Relaxed structures: P212121 BaSiO3(001) on Pnnm RuAs2(010)

2 cells of BaSiO3(001) on 3 of RuAs2(010), with [010] along [100]; the film is strained by −1.8% and −2.7% in the plane and +2.1% along its normal. The learned potential PET-MAD placed the film on the substrate, for up to three pairs of terminations. DFT then relaxed up to 6 Å on each side of the interface, with the rest of the substrate held and the rest of the film rigid, and the same atoms of each slab alone.

The interface (48 As, 12 Ba, 36 O, 24 Ru and 12 Si atoms), relaxed in r2SCAN+rVV10:
132
Lattice="0 5.4274 0 -8.975 0 0 0 0 56" pbc="T T F"
As -8.973 4.524 6.813
As -5.981 4.524 6.813
As -2.989 4.524 6.813
Ru -7.478 2.789 7.756
Ru -4.487 2.789 7.756
Ru -1.495 2.789 7.756
As -8.968 0.959 8.469
As -5.976 0.959 8.469
As -2.985 0.959 8.469
As -7.473 3.649 9.938
As -4.481 3.649 9.938
As -1.489 3.649 9.938
Ru -8.969 0.01 10.751
Ru -5.977 0.01 10.751
Ru -2.985 0.01 10.751
As -7.473 1.773 11.58
As -4.481 1.773 11.58
As -1.49 1.773 11.58
As -5.983 4.502 13.01
As -2.992 4.502 13.01
As 0 4.502 13.01
Ru -7.479 2.714 13.837
Ru -4.487 2.714 13.837
Ru -1.496 2.714 13.837
As -5.983 0.925 14.664
As -2.992 0.925 14.664
As 0 0.925 14.664
As -7.479 3.639 16.107
As -4.487 3.639 16.107
As -1.496 3.639 16.107
Ru -5.983 0 16.934
Ru -2.992 0 16.934
Ru 0 0 16.934
As -7.479 1.789 17.761
As -4.487 1.789 17.761
As -1.496 1.789 17.761
As -5.983 4.502 19.203
As -2.992 4.502 19.203
As 0 4.502 19.203
Ru -7.479 2.714 20.03
Ru -4.487 2.714 20.03
Ru -1.496 2.714 20.03
As -5.983 0.925 20.857
As -2.992 0.925 20.857
As 0 0.925 20.857
As -7.479 3.639 22.3
As -4.487 3.639 22.3
As -1.496 3.639 22.3
Ru -5.983 0 23.127
Ru -2.992 0 23.127
Ru 0 0 23.127
As -7.479 1.789 23.953
As -4.487 1.789 23.953
As -1.496 1.789 23.953
As -5.981 4.489 25.391
As -2.994 4.497 25.403
As -0.004 4.483 25.384
Ru -7.478 2.724 26.205
Ru -4.485 2.719 26.224
Ru -1.505 2.72 26.218
As -5.982 0.934 27.036
As -0.006 0.934 27.017
As -2.996 0.931 27.069
As -7.486 3.651 28.482
As -4.498 3.658 28.521
As -1.494 3.652 28.511
Ru -8.965 0.083 29.166
Ru -6.015 0.092 29.198
Ru -2.989 0.089 29.253
As -4.505 1.791 30.15
As -7.5 1.84 30.162
As -1.479 1.798 30.156
O -2.753 5.315 32.227
O -7.176 5.338 32.292
Ba -0.514 3.681 32.718
Ba -5.04 3.703 32.751
Si -3.021 0.897 33.445
O -2.705 2.46 33.357
Si -7.482 0.9 33.513
O -7.189 2.47 33.459
O -4.639 0.804 33.872
O -0.139 0.788 33.858
O -2.391 0.339 34.9
O -6.875 0.342 34.972
Si -5.251 0.288 35.337
Si -0.782 0.274 35.308
O -0.458 4.149 35.508
O -4.929 4.164 35.542
Ba -7.251 2.933 36.242
Ba -2.758 2.923 36.224
O -4.956 1.281 36.55
O -0.499 1.259 36.532
O -7.116 4.024 38.632
O -2.628 4.024 38.632
Ba -4.829 0.252 38.96
Ba -0.341 0.252 38.96
O -7.127 1.473 39.619
O -2.639 1.473 39.619
Si -6.827 3.025 39.844
Si -2.339 3.025 39.844
O -5.211 3.127 40.226
O -0.724 3.127 40.226
O -7.454 3.523 41.306
O -2.967 3.523 41.306
Si -4.583 3.623 41.688
Si -0.095 3.623 41.688
O -4.884 5.173 41.917
O -0.397 5.173 41.917
Ba -7.073 0.969 42.574
Ba -2.586 0.969 42.574
O -4.87 2.621 42.899
O -0.383 2.621 42.899
O -7.166 5.369 44.977
O -2.679 5.369 44.977
Ba -4.997 3.672 45.327
Ba -0.51 3.672 45.327
O -7.183 2.459 46.07
O -2.696 2.459 46.07
Si -7.487 0.893 46.218
Si -3 0.893 46.218
O -4.622 0.77 46.549
O -0.134 0.77 46.549
O -6.863 0.369 47.669
O -2.375 0.369 47.669
Si -5.23 0.318 48.054
Si -0.742 0.318 48.054
O -4.926 4.193 48.267
O -0.438 4.193 48.267
Ba -7.241 2.93 48.88
Ba -2.754 2.93 48.88
O -4.937 1.39 49.181
O -0.449 1.39 49.181

The strained slab of P212121 BaSiO3(001) alone (12 Ba, 36 O and 12 Si atoms), relaxed in r2SCAN+rVV10:
60
Lattice="0 5.4274 0 -8.975 0 0 0 0 30.24" pbc="T T F"
O -7.21 5.292 6.697
O -2.722 5.292 6.696
Ba -5.022 3.73 7.024
Ba -0.534 3.731 7.024
O -7.199 2.48 7.638
O -2.711 2.481 7.639
Si -7.503 0.924 7.836
Si -3.015 0.924 7.836
O -4.649 0.864 8.219
O -0.161 0.865 8.219
O -6.896 0.462 9.336
O -2.409 0.461 9.336
Si -5.274 0.337 9.669
Si -0.786 0.338 9.669
O -4.971 4.197 9.81
O -0.483 4.198 9.81
Ba -7.273 2.983 10.563
Ba -2.786 2.983 10.563
O -4.954 1.293 10.908
O -0.467 1.294 10.908
O -7.146 4.037 12.987
O -2.659 4.037 12.987
Ba -4.859 0.265 13.314
Ba -0.372 0.265 13.314
O -7.157 1.486 13.973
O -2.67 1.486 13.973
Si -6.857 3.037 14.198
Si -2.37 3.037 14.198
O -5.242 3.139 14.581
O -0.754 3.139 14.581
O -7.485 3.536 15.66
O -2.998 3.536 15.66
Si -4.613 3.636 16.043
Si -0.126 3.636 16.043
O -4.915 5.186 16.271
O -0.427 5.186 16.271
Ba -7.103 0.981 16.928
Ba -2.616 0.981 16.928
O -4.901 2.634 17.253
O -0.413 2.634 17.253
O -7.197 5.381 19.332
O -2.709 5.381 19.332
Ba -5.028 3.684 19.681
Ba -0.54 3.684 19.681
O -7.213 2.472 20.424
O -2.726 2.472 20.424
Si -7.518 0.905 20.572
Si -3.03 0.905 20.572
O -4.652 0.783 20.903
O -0.165 0.783 20.903
O -6.893 0.381 22.023
O -2.406 0.381 22.023
Si -5.26 0.331 22.408
Si -0.773 0.331 22.408
O -4.956 4.205 22.621
O -0.469 4.205 22.621
Ba -7.272 2.942 23.234
Ba -2.784 2.942 23.234
O -4.967 1.403 23.536
O -0.48 1.403 23.536
